Relaxed crystal structures

Co2Ni (Pnma), relaxed in r2SCAN:
{"group": "Pnma", "cell": {"a": 4.912, "b": 3.529, "c": 7.365}, "sites": [["Co", "4c", 0.1243, 0.25, 0.0846], ["Co", "4c", 0.1242, 0.25, 0.7532], ["Ni", "4c", 0.1233, 0.25, 0.4189]]}

FeNi2 (Pnma), relaxed in r2SCAN:
{"group": "Pnma", "cell": {"a": 4.961, "b": 3.565, "c": 7.465}, "sites": [["Ni", "4c", 0.1355, 0.25, 0.0809], ["Ni", "4c", 0.1123, 0.25, 0.7454], ["Fe", "4c", 0.1414, 0.25, 0.4087]]}

Co2Ni (Pnma), relaxed in r2SCAN:
{"group": "Pnma", "cell": {"a": 4.27, "b": 3.996, "c": 7.439}, "sites": [["Co", "4c", 0.1684, 0.25, 0.0026], ["Co", "4c", 0.1668, 0.25, 0.667], ["Ni", "4c", 0.1684, 0.25, 0.333]]}

CoNi2 (Pnma), relaxed in r2SCAN:
{"group": "Pnma", "cell": {"a": 4.939, "b": 3.457, "c": 7.422}, "sites": [["Ni", "4c", 0.1205, 0.25, 0.0855], ["Ni", "4c", 0.1337, 0.25, 0.7504], ["Co", "4c", 0.1179, 0.25, 0.4215]]}
